Relaxed point defects in ZnAlAsSe (R3m)

Each is one defect in a periodic cell, named by the atoms that it adds and removes. Nearby atoms may have rearranged, and its site needn't be the most stable one. Unless it was free, the lattice is the bulk crystal's, which may come from another functional.

One interstitial As atom (Al12As13Se12Zn12, charge +3), relaxed in r2SCAN:
49
Lattice="-8.0209 2.3154 -6.5429 -2.0052 -8.104 -6.5429 -10.0261 1.1577 6.5429" pbc="T T T"
Al -10.039 -3.527 -9.825
As -12.045 -4.581 -8.955
As -8.034 -4.64 -8.974
Zn -16.058 -4.599 -6.573
Zn -8.026 -4.641 -6.556
Zn -4.02 -4.653 -6.472
Zn -11.995 -4.577 -6.549
Zn -14.044 -1.171 -6.474
Zn -6.033 -1.169 -6.47
Zn -8.055 2.287 -6.475
Zn -10.009 -1.12 -6.436
Se -10.035 -5.791 -5.69
Se -8.027 -2.341 -5.651
Se -6.034 -5.788 -5.65
Se -14.033 -5.715 -5.624
Se -16.056 -2.323 -5.627
Se -12.027 -2.297 -5.64
Se -10.012 1.163 -5.59
Al -9.994 -5.769 -3.298
Al -6.072 1.173 -3.286
Al -6.063 -5.839 -3.218
Al -14.031 -5.494 -3.168
Al -16.087 -2.339 -3.223
Al -12.003 -2.261 -3.212
Al -8.091 -2.328 -3.22
Al -13.979 1.156 -3.215
Al -4.262 -2.461 -3.125
Al -9.96 1.2 -3.149
As -8.063 -6.977 -2.436
As -10.074 -3.494 -2.437
As -2.009 -3.465 -2.376
As -11.97 0.039 -2.428
As -7.988 -0.032 -2.416
As -4.004 0 -2.376
As -6.182 -3.566 -2.341
As -14.031 -3.292 -2.337
As -15.887 -0.082 -2.337
Zn -10.009 -3.507 -0.031
Zn -11.979 0.023 -0.048
Zn -7.955 0.008 -0.009
Zn -3.967 -0.012 0.107
Se -12.028 -4.639 0.856
Se -9.957 -1.195 0.918
Se -5.998 -1.17 0.899
Se -16.041 2.314 0.853
Se -14.053 -1.174 0.973
As -12.035 0.002 2.855
Al -9.771 -1.294 3.375
As -10.041 1.151 4.15

One interstitial As atom (Al12As13Se12Zn12, charge -1), relaxed in r2SCAN:
49
Lattice="-8.0209 2.3154 -6.5429 -2.0052 -8.104 -6.5429 -10.0261 1.1577 6.5429" pbc="T T T"
Al -10.042 -3.504 -9.679
As -7.949 -4.635 -9.1
As -12.06 -4.66 -8.944
Zn -7.459 -4.442 -6.79
Zn -16.129 -4.547 -6.603
Zn -12.229 -4.754 -6.53
Zn -9.994 -1.291 -6.515
Zn -8.179 2.229 -6.434
Se -5.829 -5.854 -5.671
Se -12.08 -2.378 -5.65
Se -16.009 -2.262 -5.699
Se -7.77 -2.056 -5.719
Se -14.296 -5.817 -5.614
Se -10.119 1.042 -5.574
As -10.796 -6.37 -5.463
Se -9.331 -4.525 -5.444
Al -8.055 -2.396 -3.306
Al -15.994 -2.295 -3.281
Al -14.068 -5.823 -3.184
Al -10.133 -5.821 -3.202
Al -6.026 -5.811 -3.235
Al -4.019 -2.355 -3.211
Al -12.035 -2.34 -3.204
Al -6.024 1.116 -3.218
Al -14.029 1.178 -3.235
Al -10.044 1.119 -3.147
As -8.058 -6.928 -2.477
As -6.03 -3.499 -2.475
As -8.021 -0.076 -2.478
As -16.021 0.021 -2.475
As -14.036 -3.49 -2.44
As -10.064 -3.49 -2.352
As -2.023 -3.506 -2.392
As -12.059 -0.02 -2.41
As -4.033 -0.042 -2.435
Zn -5.965 -3.48 -0.055
Zn -7.995 -0.155 -0.083
Zn -15.825 0.181 -0.075
Zn -13.911 -3.488 -0.024
Zn -10.088 -3.512 0.046
Zn -12.035 -0.009 0.009
Zn -3.992 -0.047 -0.029
Se -14.007 -1.188 0.894
Se -10.111 -1.247 0.946
Se -5.979 -1.185 0.872
Se -16.07 2.406 0.895
Se -12.029 -4.706 0.969
Al -10.06 -1.148 3.387
As -10.109 1.13 4.274

One interstitial As atom (Al12As13Se12Zn12, charge -3), loosely relaxed in r2SCAN:
49
Lattice="-8.0209 2.3154 -6.5429 -2.0052 -8.104 -6.5429 -10.0261 1.1577 6.5429" pbc="T T T"
Al -10.032 -3.457 -9.774
As -12.077 -4.55 -9.045
As -8.069 -4.658 -8.917
Zn -10.336 -1.082 -6.72
Zn -16.073 -4.691 -6.566
Zn -11.965 -4.503 -6.616
Zn -8.001 -4.615 -6.469
Zn -4.247 -4.456 -6.436
Zn -5.996 -1.452 -6.443
Zn -14.257 -1.285 -6.11
Se -6.184 -6.237 -5.789
Se -8.508 -2.234 -5.788
Se -9.99 1.174 -5.73
Se -10.066 -5.814 -5.649
Se -13.95 -5.624 -5.644
Se -16.256 -2.446 -5.481
Se -12.118 -2.296 -5.505
As -5.869 -3.379 -4.842
Al -4.17 -2.406 -3.441
Al -6.036 -5.474 -3.32
Al -7.762 -2.49 -3.32
Al -9.935 1.21 -3.3
Al -14.053 -5.776 -3.198
Al -10.034 -5.794 -3.203
Al -6.003 1.144 -3.228
Al -16.082 -2.341 -3.077
Al -11.972 -2.314 -3.098
Al -14.006 1.208 -3.099
As -2.093 -3.426 -2.573
As -4.012 -0.1 -2.568
As -7.974 -0.081 -2.504
As -11.907 0.072 -2.498
As -7.972 -6.86 -2.437
As -9.927 -3.477 -2.436
As -14.034 -3.465 -2.342
As -16.034 -0.004 -2.345
As -5.991 -3.458 -1.857
Zn -4.09 -0.298 -0.169
Zn -7.874 -0.011 -0.074
Zn -11.575 0.25 -0.113
Zn -11.983 -6.928 -0.017
Zn -10.085 -3.483 -0.023
Se -13.474 -0.831 0.658
Se -12.123 -4.597 0.866
Se -9.83 -1.176 0.901
Se -16.053 2.212 0.871
Se -6.037 -1.24 1.035
Al -10.024 -1.178 3.346
As -10.029 1.156 4.101

One interstitial As atom (Al12As13Se12Zn12, charge +2, atomic moments summing to 0.6 μB), loosely relaxed in r2SCAN:
49
Lattice="-8.0209 2.3154 -6.5429 -2.0052 -8.104 -6.5429 -10.0261 1.1577 6.5429" pbc="T T T"
Zn -10.022 -5.793 -12.997
Al -10.004 -3.556 -9.808
As -12.027 -4.633 -9.066
As -8.005 -4.692 -8.996
Zn -11.889 -4.498 -6.693
Zn -7.995 -4.654 -6.581
Zn -16.095 -4.553 -6.628
Zn -4.002 -4.667 -6.491
Zn -14.045 -1.179 -6.533
Zn -9.983 -1.196 -6.512
Zn -6.016 -1.207 -6.519
Se -13.957 -5.585 -5.886
Se -10.023 -5.794 -5.73
Se -6.019 -5.829 -5.677
Se -16.071 -2.304 -5.66
Se -8.004 -2.368 -5.648
Se -12.023 -2.277 -5.647
Se -9.976 1.105 -5.627
Al -13.665 -5.28 -3.518
Al -9.994 -5.741 -3.335
Al -6.03 1.125 -3.268
Al -6.077 -5.89 -3.246
Al -8.053 -2.354 -3.224
Al -16.108 -2.315 -3.25
Al -12.004 -2.223 -3.214
Al -14.062 1.104 -3.207
Al -9.98 1.138 -3.185
Al -4.159 -2.594 -3.144
As -8.097 -7.006 -2.485
As -10.069 -3.475 -2.456
As -6.158 -3.631 -2.393
As -2.01 -3.592 -2.388
As -14.04 -3.281 -2.371
As -7.989 -0.051 -2.432
As -16.034 -0.047 -2.391
As -12.011 0.052 -2.409
As -4.201 -0.247 -2.256
Zn -10.019 -3.454 -0.043
Zn -12.006 0.023 0.007
Zn -7.989 -0.025 -0.019
Zn -3.969 -0.074 0.16
Se -12.003 -4.631 0.857
Se -14.045 -1.188 0.94
Se -10.004 -1.158 0.893
Se -6.027 -1.198 0.913
Se -16.003 2.284 0.86
As -12.202 0.462 3.032
Al -10.002 -1.276 3.334
As -9.994 1.147 4.175

One interstitial As atom (Al12As13Se12Zn12, charge -2, atomic moments summing to 0.6 μB), relaxed in r2SCAN:
49
Lattice="-8.0209 2.3154 -6.5429 -2.0052 -8.104 -6.5429 -10.0261 1.1577 6.5429" pbc="T T T"
Al -10.053 -3.462 -9.724
As -12.067 -4.608 -8.984
As -8.087 -4.665 -8.879
Zn -11.962 -4.498 -6.561
Zn -10.248 -1.117 -6.628
Zn -16.093 -4.702 -6.503
Zn -8.051 -4.637 -6.434
Zn -14.311 -1.322 -6.408
Se -9.996 1.178 -5.715
Se -6.288 -6.174 -5.613
Se -10.095 -5.825 -5.614
Se -13.95 -5.594 -5.623
Se -12.168 -2.252 -5.609
Se -8.456 -2.329 -5.615
Se -16.234 -2.435 -5.49
As -5.549 -3.262 -5.277
Al -4.172 -2.411 -3.459
Al -9.965 1.198 -3.296
Al -14.073 -5.808 -3.183
Al -10.069 -5.814 -3.181
Al -6.109 -5.794 -3.23
Al -8.078 -2.382 -3.222
Al -12.052 -2.316 -3.186
Al -14.053 1.14 -3.175
Al -6.022 1.131 -3.174
Al -16.102 -2.351 -3.059
As -2.112 -3.442 -2.502
As -4.04 -0.11 -2.499
As -11.942 0.053 -2.544
As -8.076 -6.98 -2.372
As -14.045 -3.479 -2.39
As -10.084 -3.503 -2.376
As -16.056 -0.01 -2.377
As -8.025 -0.034 -2.433
As -6.137 -3.537 -2.226
Zn -11.406 0.363 -0.22
Zn -4.096 -0.227 -0.083
Zn -11.998 -6.939 -0.013
Zn -10.09 -3.483 0.036
Zn -13.851 -3.125 -0.002
Zn -15.694 -0.067 0.021
Zn -7.871 -0.009 -0.009
Se -13.261 -0.679 0.735
Se -12.083 -4.629 0.919
Se -6.037 -1.32 0.944
Se -9.823 -1.178 0.919
Se -16.072 2.244 0.928
Al -10.058 -1.182 3.361
As -10.057 1.138 4.122

One interstitial Zn atom (Al12As12Se12Zn13, charge +2), relaxed in r2SCAN:
49
Lattice="-8.0209 2.3154 -6.5429 -2.0052 -8.104 -6.5429 -10.0261 1.1577 6.5429" pbc="T T T"
Al -10.03 -3.576 -9.788
As -12.046 -4.622 -8.982
As -7.999 -4.62 -8.975
Zn -16.031 -4.603 -6.575
Zn -12.019 -4.623 -6.562
Zn -8.03 -4.643 -6.552
Zn -19.959 -4.573 -6.522
Zn -10.017 -1.252 -6.519
Se -14.037 -5.789 -5.711
Se -10.035 -5.794 -5.664
Se -6.013 -5.769 -5.67
Se -16.036 -2.312 -5.674
Se -12.043 -2.318 -5.672
Se -8.004 -2.33 -5.671
Se -10.013 1.163 -5.637
Al -14.038 -5.7 -3.311
Al -4.082 -2.357 -3.302
Al -6.032 -5.79 -3.231
Al -9.955 -5.748 -3.247
Al -16.032 -2.308 -3.249
Al -12.026 -2.309 -3.234
Al -8.031 -2.328 -3.232
Al -14.031 1.161 -3.234
Al -6.104 1.203 -3.246
Al -10.035 1.153 -3.115
As -1.992 -3.492 -2.483
As -14.03 -3.446 -2.453
As -12.042 -0.004 -2.454
As -4.017 0.02 -2.481
As -8.02 -6.956 -2.447
As -10.035 -3.467 -2.449
As -6.035 -3.483 -2.444
As -16.017 -0.008 -2.449
As -8.02 -0.017 -2.44
Zn -2.024 -1.174 -1.609
Zn -14.038 -3.47 -0.04
Zn -9.996 -3.48 -0.035
Zn -6.014 -3.473 -0.03
Zn -16.041 -0.007 -0.035
Zn -12.025 -0.002 -0.039
Zn -8.006 0.004 -0.019
Zn -4.083 0.054 0.024
Se -14.034 -1.158 0.842
Se -10.023 -1.162 0.832
Se -12.027 -4.597 0.88
Se -6.022 -1.167 0.87
Se -16.014 2.304 0.878
Al -9.949 -1.203 3.233
As -10.025 1.159 4.072

One interstitial Al atom (Al13As12Se12Zn12, charge +3), loosely relaxed in r2SCAN:
49
Lattice="-8.0209 2.3154 -6.5429 -2.0052 -8.104 -6.5429 -10.0261 1.1577 6.5429" pbc="T T T"
Al -10.022 -3.591 -9.788
As -12.05 -4.606 -8.987
As -7.991 -4.614 -8.965
Zn -16.023 -4.593 -6.578
Zn -12.021 -4.629 -6.563
Zn -8.042 -4.647 -6.544
Zn -19.903 -4.547 -6.476
Zn -10.024 -1.312 -6.494
Se -14.038 -5.792 -5.719
Se -10.044 -5.802 -5.663
Se -6.02 -5.761 -5.673
Se -16.033 -2.312 -5.677
Se -12.057 -2.329 -5.675
Se -8 -2.337 -5.671
Se -10.016 1.157 -5.707
Al -14.034 -5.671 -3.332
Al -9.93 -5.732 -3.257
Al -4.115 -2.373 -3.33
Al -16.029 -2.307 -3.257
Al -6.045 -5.792 -3.237
Al -12.029 -2.309 -3.24
Al -8.039 -2.337 -3.236
Al -14.033 1.161 -3.24
Al -6.115 1.219 -3.246
Al -10.026 1.161 -3.067
As -2.001 -3.45 -2.469
As -12.04 -0.001 -2.469
As -3.988 -0.005 -2.465
As -8.024 -6.964 -2.446
As -10.045 -3.465 -2.449
As -6.046 -3.49 -2.442
As -14.032 -3.439 -2.447
As -16.011 -0.012 -2.445
As -8.012 -0.026 -2.446
Al -2.004 -1.159 -1.59
Zn -12.027 0 -0.052
Zn -14.04 -3.474 -0.038
Zn -9.977 -3.476 -0.039
Zn -6.017 -3.474 -0.032
Zn -16.043 -0.013 -0.035
Zn -8.014 0.002 -0.022
Zn -4.135 0.074 0.052
Se -14.031 -1.158 0.829
Se -10.029 -1.159 0.825
Se -12.018 -4.575 0.887
Se -6.038 -1.173 0.867
Se -15.99 2.293 0.887
Al -9.923 -1.213 3.211
As -10.046 1.147 4.101

One interstitial Al atom (Al13As12Se12Zn12, charge +2, atomic moments summing to 0.5 μB), relaxed in r2SCAN:
49
Lattice="-8.0209 2.3154 -6.5429 -2.0052 -8.104 -6.5429 -10.0261 1.1577 6.5429" pbc="T T T"
Al -10.031 -3.581 -9.805
As -12.043 -4.623 -8.978
As -7.991 -4.614 -8.99
Zn -16.019 -4.601 -6.588
Zn -12.017 -4.622 -6.56
Zn -8.014 -4.634 -6.573
Zn -19.937 -4.569 -6.533
Zn -10.025 -1.274 -6.503
Se -14.036 -5.791 -5.702
Se -10.014 -5.782 -5.698
Se -6.012 -5.769 -5.668
Se -16.033 -2.314 -5.681
Se -12.053 -2.319 -5.663
Se -8.001 -2.327 -5.671
Se -10.029 1.158 -5.62
Al -14.038 -5.701 -3.304
Al -9.91 -5.72 -3.285
Al -4.111 -2.372 -3.303
Al -16.031 -2.31 -3.258
Al -6.114 1.207 -3.261
Al -6.021 -5.801 -3.23
Al -12.03 -2.314 -3.225
Al -8.035 -2.315 -3.233
Al -14.034 1.159 -3.223
Al -10.055 1.141 -3.077
As -8.003 -6.957 -2.456
As -10.027 -3.45 -2.456
As -2.018 -3.502 -2.475
As -4.043 0.005 -2.476
As -6.052 -3.494 -2.447
As -14.035 -3.45 -2.449
As -16.021 -0.011 -2.45
As -12.062 -0.018 -2.428
As -8.021 -0.016 -2.435
Al -1.994 -1.15 -1.586
Zn -14.037 -3.479 -0.038
Zn -9.982 -3.471 -0.045
Zn -6.016 -3.472 -0.034
Zn -16.045 -0.003 -0.039
Zn -12.037 -0.008 -0.018
Zn -8.004 0.007 -0.018
Zn -4.115 0.059 0.039
Se -14.048 -1.167 0.848
Se -10.024 -1.159 0.841
Se -12.017 -4.599 0.86
Se -6.031 -1.174 0.883
Se -16.006 2.307 0.862
Al -9.952 -1.202 3.239
As -9.982 1.183 4.056

Se in place of one Zn atom (Al12As12Se13Zn11, charge +1, atomic moments summing to 0.6 μB), relaxed in r2SCAN:
48
Lattice="-8.0209 2.3154 -6.5429 -2.0052 -8.104 -6.5429 -10.0261 1.1577 6.5429" pbc="T T T"
Al -10.026 -3.472 -9.739
As -12.028 -4.619 -8.975
As -8.016 -4.607 -8.961
Se -8.022 1.856 -6.667
Zn -11.986 -4.635 -6.554
Zn -15.849 -4.543 -6.575
Zn -10.08 -1.222 -6.554
Zn -8.005 -4.587 -6.541
Se -13.965 -5.811 -5.612
Se -10.002 -5.775 -5.626
Se -6.02 -5.756 -5.642
Se -16.022 -2.29 -5.626
Se -12.069 -2.349 -5.638
Se -8.036 -2.271 -5.643
Se -10.36 1.067 -5.621
Al -6.003 -5.767 -3.207
Al -14.106 -5.741 -3.181
Al -9.939 -5.73 -3.19
Al -16.04 -2.304 -3.189
Al -12.037 -2.312 -3.205
Al -8.014 -2.287 -3.204
Al -4.026 -2.312 -3.2
Al -14.05 1.165 -3.209
Al -10.069 1.175 -3.185
Al -6.027 1.197 -3.193
As -8.036 0.039 -2.462
As -7.985 -6.943 -2.431
As -14.034 -3.454 -2.415
As -6.02 -3.456 -2.422
As -2.021 -3.468 -2.428
As -10.019 -3.436 -2.423
As -16.037 0.01 -2.412
As -12.056 0.001 -2.422
As -4.041 0.008 -2.43
Zn -14.026 -3.48 -0.002
Zn -9.995 -3.468 -0.007
Zn -6.007 -3.452 -0.004
Zn -16.009 -0.047 -0.001
Zn -12.051 -0.008 -0.001
Zn -8.061 0.037 -0.033
Zn -4.193 0.082 -0.023
Se -12.009 -4.549 0.922
Se -14.025 -1.184 0.913
Se -10.043 -1.155 0.878
Se -6.107 -1.146 0.898
Se -15.742 2.271 0.909
Al -10.03 -1.242 3.302
As -10.013 1.141 3.991

Se in place of one Al atom (Al11As12Se13Zn12, charge +3), relaxed in r2SCAN:
48
Lattice="-8.0209 2.3154 -6.5429 -2.0052 -8.104 -6.5429 -10.0261 1.1577 6.5429" pbc="T T T"
Zn -9.997 -5.78 -12.993
Al -10.03 -3.454 -9.731
As -8.057 -4.652 -8.951
As -12.029 -4.639 -8.954
Zn -10.006 -1.14 -6.554
Zn -12.082 -4.588 -6.541
Zn -7.935 -4.582 -6.543
Zn -16.087 -4.614 -6.449
Se -14.048 -5.795 -5.692
Se -10.021 -5.788 -5.668
Se -5.999 -5.802 -5.658
Se -12.022 -2.3 -5.677
Se -8.023 -2.296 -5.655
Se -10.018 1.16 -5.661
Se -16.033 -2.314 -5.639
Al -14.099 -5.716 -3.276
Al -12.157 -2.287 -3.28
Al -14.069 1.032 -3.279
Al -5.963 -5.733 -3.249
Al -16.082 -2.341 -3.192
Al -7.947 -2.299 -3.245
Al -3.998 -2.31 -3.232
Al -5.997 1.144 -3.187
Al -10.001 1.169 -3.236
Se -10.017 -5.788 -3.146
As -7.917 -7.037 -2.381
As -14.066 -3.466 -2.415
As -5.998 -3.465 -2.427
As -1.997 -3.437 -2.425
As -10.054 -3.349 -2.383
As -16.047 -0.032 -2.416
As -11.99 0.018 -2.421
As -8.021 0.006 -2.407
As -3.972 -0.013 -2.424
Zn -14.029 -3.458 0.003
Zn -6.011 -3.483 -0.02
Zn -8.002 -0.073 0.007
Zn -16.026 -0.002 0.003
Zn -12.052 -0.019 0
Zn -3.986 0.004 -0.011
Zn -10.033 -3.534 0.094
Se -12.052 -4.631 0.912
Se -14.037 -1.158 0.884
Se -10.032 -1.175 0.851
Se -5.992 -1.172 0.866
Se -16.044 2.295 0.913
Al -9.993 -1.253 3.268
As -10.113 1.105 4.144

Se in place of one Al atom (Al11As12Se13Zn12, charge +1), relaxed in r2SCAN:
48
Lattice="-8.0209 2.3154 -6.5429 -2.0052 -8.104 -6.5429 -10.0261 1.1577 6.5429" pbc="T T T"
Zn -10.023 -5.792 -12.905
Al -10.047 -3.465 -9.738
As -8.015 -4.632 -9.072
As -12.087 -4.62 -9.027
Zn -8.007 -4.628 -6.678
Zn -12.024 -4.617 -6.624
Zn -4.018 -4.62 -6.539
Zn -10.014 -1.156 -6.548
Zn -6.01 -1.183 -6.547
Zn -16.028 -4.642 -6.397
Se -10.009 -5.784 -6.014
Se -6.044 -5.774 -5.687
Se -8.024 -2.353 -5.688
Se -16.006 -2.299 -5.657
Se -12.016 -2.329 -5.656
Se -13.99 -5.795 -5.626
Se -10.051 1.143 -5.632
Al -6.029 -5.742 -3.268
Al -7.984 -2.357 -3.27
Al -14.047 -5.759 -3.201
Al -16.041 -2.32 -3.235
Al -12.081 -2.32 -3.233
Al -3.998 -2.311 -3.213
Al -14.063 1.113 -3.236
Al -6.016 1.13 -3.196
Al -10.028 1.154 -3.206
Se -10.048 -5.803 -3.083
As -8.037 -0.059 -2.488
As -14.049 -3.466 -2.415
As -5.996 -3.465 -2.43
As -1.999 -3.458 -2.423
As -16.039 -0.019 -2.421
As -12.026 0.001 -2.422
As -3.991 -0.006 -2.422
As -7.947 -6.988 -2.29
As -10.023 -3.391 -2.291
Zn -8.004 -0.007 -0.086
Zn -5.975 -3.46 -0.011
Zn -12.028 -0.002 0.004
Zn -4.004 0.008 -0.004
Zn -10.021 -3.458 0.143
Se -12.049 -4.608 0.915
Se -14.028 -1.155 0.897
Se -10.006 -1.118 0.917
Se -6.019 -1.148 0.882
Se -16.03 2.276 0.914
Al -10.004 -1.185 3.342
As -10.107 1.109 4.305

Se in place of one Al atom (Al11As12Se13Zn12, charge +2, atomic moments summing to 0.6 μB), relaxed in r2SCAN:
48
Lattice="-8.0209 2.3154 -6.5429 -2.0052 -8.104 -6.5429 -10.0261 1.1577 6.5429" pbc="T T T"
Zn -10.009 -5.788 -12.935
Al -10.043 -3.452 -9.735
As -12.063 -4.628 -8.999
As -8.043 -4.646 -9.017
Zn -12.065 -4.598 -6.592
Zn -7.967 -4.603 -6.615
Zn -10.014 -1.15 -6.553
Zn -4.01 -4.617 -6.534
Zn -6.005 -1.173 -6.541
Zn -16.049 -4.629 -6.417
Se -10.02 -5.788 -5.939
Se -14.015 -5.8 -5.653
Se -6.024 -5.788 -5.672
Se -12.023 -2.313 -5.666
Se -8.025 -2.327 -5.672
Se -10.039 1.15 -5.651
Se -16.017 -2.308 -5.644
Al -6.004 -5.736 -3.259
Al -12.114 -2.308 -3.254
Al -7.968 -2.336 -3.259
Al -14.069 1.077 -3.253
Al -14.06 -5.735 -3.232
Al -16.064 -2.333 -3.211
Al -3.998 -2.311 -3.22
Al -6.003 1.13 -3.192
Al -10.016 1.161 -3.225
Se -10.032 -5.794 -3.092
As -8.031 -0.033 -2.456
As -14.057 -3.462 -2.41
As -5.998 -3.466 -2.426
As -1.993 -3.44 -2.425
As -16.041 -0.029 -2.415
As -12.008 0.009 -2.424
As -3.973 -0.009 -2.425
As -7.947 -7.004 -2.325
As -10.037 -3.384 -2.323
Zn -5.997 -3.465 -0.012
Zn -8.007 -0.051 -0.049
Zn -12.04 -0.014 0.001
Zn -3.998 0.006 -0.01
Zn -10.023 -3.493 0.127
Se -12.049 -4.618 0.916
Se -14.034 -1.157 0.893
Se -6.008 -1.155 0.878
Se -10.02 -1.145 0.891
Se -16.031 2.284 0.915
Al -9.99 -1.21 3.311
As -10.087 1.119 4.242

As in place of one Zn atom (Al12As13Se12Zn11, charge +3), relaxed in r2SCAN:
48
Lattice="-8.0209 2.3154 -6.5429 -2.0052 -8.104 -6.5429 -10.0261 1.1577 6.5429" pbc="T T T"
As -10.025 -5.787 -13.069
Al -10.038 -3.533 -9.652
As -12.053 -4.632 -8.943
As -8.009 -4.625 -8.938
Zn -4.131 -4.589 -6.603
Zn -15.941 -4.546 -6.581
Zn -9.994 -1.297 -6.615
Zn -6.042 -1.274 -6.597
Zn -12.029 -4.617 -6.521
Zn -8.066 -4.649 -6.506
Se -12.022 -2.297 -5.653
Se -10.009 1.16 -5.692
Se -14.029 -5.806 -5.629
Se -10.07 -5.808 -5.589
Se -6.035 -5.781 -5.638
Se -16.027 -2.303 -5.632
Se -8.021 -2.331 -5.629
Al -6.014 -5.779 -3.197
Al -14.134 -5.723 -3.206
Al -9.926 -5.729 -3.163
Al -16.047 -2.318 -3.204
Al -12.019 -2.305 -3.227
Al -8.011 -2.32 -3.188
Al -4.049 -2.339 -3.231
Al -14.023 1.163 -3.231
Al -9.999 1.172 -3.129
Al -6.073 1.176 -3.11
As -2.031 -3.492 -2.482
As -12.024 0.006 -2.481
As -4.039 -0.015 -2.483
As -7.992 -6.964 -2.425
As -6.021 -3.479 -2.425
As -14.027 -3.443 -2.447
As -10.028 -3.44 -2.419
As -16.011 -0.006 -2.443
As -8.031 -0.017 -2.398
Zn -12.015 0.013 -0.062
Zn -4.106 0.09 -0.073
Zn -5.995 -3.462 -0.015
Zn -9.919 -3.433 -0.028
Zn -8.014 0.001 0.025
Se -12.046 -4.654 0.886
Se -5.997 -1.156 0.884
Se -14.016 -1.144 0.872
Se -10.042 -1.14 0.915
Se -16.068 2.325 0.883
Al -10.018 -1.274 3.338
As -10.032 1.154 4.084

Zn in place of one Se atom (Al12As12Se11Zn13, charge -2), relaxed in r2SCAN:
48
Lattice="-8.0209 2.3154 -6.5429 -2.0052 -8.104 -6.5429 -10.0261 1.1577 6.5429" pbc="T T T"
Zn -10.027 -5.792 -12.922
Al -10.082 -3.459 -9.854
As -8.059 -4.656 -9.205
As -12.074 -4.585 -9.032
Zn -8.859 -5.081 -6.997
Zn -11.403 -4.328 -6.663
Zn -15.851 -4.706 -6.492
Zn -4.145 -4.643 -6.545
Zn -6.088 -1.268 -6.543
Zn -9.976 -1.143 -6.518
Se -6.198 -5.748 -5.719
Se -8.074 -2.492 -5.72
Se -16.043 -2.325 -5.673
Se -13.809 -5.74 -5.598
Se -12.047 -2.197 -5.612
Se -10.037 1.156 -5.567
Zn -10.231 -5.934 -5.296
Al -6.075 -5.802 -3.293
Al -8.059 -2.367 -3.293
Al -6.031 1.1 -3.312
Al -14.018 -5.803 -3.184
Al -16.043 -2.314 -3.246
Al -12.023 -2.31 -3.168
Al -4.025 -2.324 -3.198
Al -14.031 1.166 -3.174
Al -10.026 1.16 -3.135
Al -10.137 -5.844 -2.981
As -6.038 -3.49 -2.463
As -8.005 -0.064 -2.501
As -14.057 -3.466 -2.433
As -2.01 -3.483 -2.428
As -16.046 -0.019 -2.431
As -12.034 0.002 -2.353
As -4.021 0.002 -2.431
As -8.018 -6.957 -2.349
As -10.035 -3.46 -2.345
Zn -7.465 0.369 -0.137
Zn -6.025 -3.487 -0.039
Zn -3.979 0.039 0.022
Zn -9.993 -3.293 0.059
Zn -11.951 0.049 0.077
Se -12.069 -4.545 0.822
Se -15.979 2.242 0.821
Se -14.023 -1.152 0.906
Se -5.923 -1.237 0.924
Se -9.878 -0.999 0.938
Al -10.03 -1.137 3.355
As -10.118 1.102 4.326

Zn in place of one Se atom (Al12As12Se11Zn13, charge -4), loosely relaxed in r2SCAN:
48
Lattice="-8.0209 2.3154 -6.5429 -2.0052 -8.104 -6.5429 -10.0261 1.1577 6.5429" pbc="T T T"
Al -10.038 -3.529 -9.751
As -12.085 -4.647 -9.077
As -7.965 -4.621 -9.065
Zn -11.837 -5.645 -6.795
Zn -8.259 -4.976 -6.631
Zn -16.028 -4.556 -6.537
Zn -9.989 -1.259 -6.515
Se -5.995 -5.753 -5.7
Se -7.919 -2.307 -5.679
Se -15.964 -2.24 -5.671
Se -10.107 1.093 -5.683
Se -14.156 -5.829 -5.615
Se -11.99 -2.397 -5.648
Zn -10.273 -4.479 -5.422
Al -10.05 -5.876 -3.415
Al -16.007 -2.297 -3.253
Al -14.04 -5.823 -3.199
Al -6.038 -5.766 -3.246
Al -11.948 -2.34 -3.227
Al -4.02 -2.332 -3.19
Al -8.017 -2.241 -3.221
Al -9.987 1.12 -3.25
Al -6.086 1.142 -3.231
Al -14.007 1.208 -3.241
As -14.003 -3.476 -2.454
As -8.021 -6.912 -2.391
As -9.975 -3.504 -2.361
As -6.015 -3.455 -2.401
As -2.015 -3.52 -2.416
As -16.014 0.021 -2.436
As -12.021 -0.01 -2.43
As -4.041 0.002 -2.425
As -8.024 0.021 -2.338
Zn -14.016 -3.49 -0.022
Zn -9.987 -3.349 0.042
Zn -11.977 -0.038 0.024
Zn -4.1 0.004 0.028
Zn -0.091 -0.02 0.024
Zn -16.024 0.061 -0.004
Zn -5.849 -3.279 0.094
Zn -7.849 1.262 0.658
Se -12.014 -4.636 0.889
Se -14.029 -1.169 0.897
Se -6.177 -0.95 0.897
Se -16.059 2.377 0.868
Se -9.992 -1.114 0.962
Al -10.057 -1.164 3.347
As -10.044 1.142 4.174

Zn in place of one Se atom (Al12As12Se11Zn13, charge -1, atomic moments summing to 0.5 μB), relaxed in r2SCAN:
48
Lattice="-8.0209 2.3154 -6.5429 -2.0052 -8.104 -6.5429 -10.0261 1.1577 6.5429" pbc="T T T"
Al -10.068 -3.477 -9.865
As -8.047 -4.616 -9.104
As -12.06 -4.596 -9.043
Zn -8.693 -4.341 -6.795
Zn -11.304 -4.321 -6.733
Zn -4.196 -4.642 -6.555
Zn -14.029 -1.188 -6.574
Zn -15.834 -4.701 -6.467
Zn -10.043 -1.055 -6.534
Zn -8.007 2.295 -6.467
Se -6.305 -5.703 -5.698
Se -16.037 -2.337 -5.676
Se -8.033 -2.227 -5.663
Se -13.764 -5.771 -5.628
Se -12.023 -2.241 -5.621
Se -10.059 1.218 -5.593
Zn -9.979 -6.016 -5.509
Al -6.076 -5.793 -3.269
Al -14.005 -5.82 -3.215
Al -16.038 -2.323 -3.244
Al -12.028 -2.338 -3.175
Al -8.051 -2.332 -3.219
Al -4.025 -2.32 -3.197
Al -14.019 1.128 -3.189
Al -6.03 1.127 -3.201
Al -10.024 1.153 -3.151
Al -10.033 -5.909 -3.088
As -6.034 -3.483 -2.451
As -14.058 -3.493 -2.437
As -10.028 -3.525 -2.432
As -2.021 -3.498 -2.429
As -16.034 -0.024 -2.428
As -12.018 -0.024 -2.379
As -8.021 -0.033 -2.402
As -4.004 0.001 -2.428
As -7.978 -7.005 -2.337
Zn -10.045 -3.496 -0.018
Zn -16.012 0.01 -0.006
Zn -11.97 0.031 0.049
Zn -4.041 0.085 0.012
Zn -7.952 -0.08 0.058
Se -12.123 -4.601 0.809
Se -14.024 -1.157 0.905
Se -10.014 -1.229 0.926
Se -5.957 -1.24 0.915
Se -15.974 2.311 0.905
Al -10.033 -1.187 3.361
As -10.057 1.096 4.217
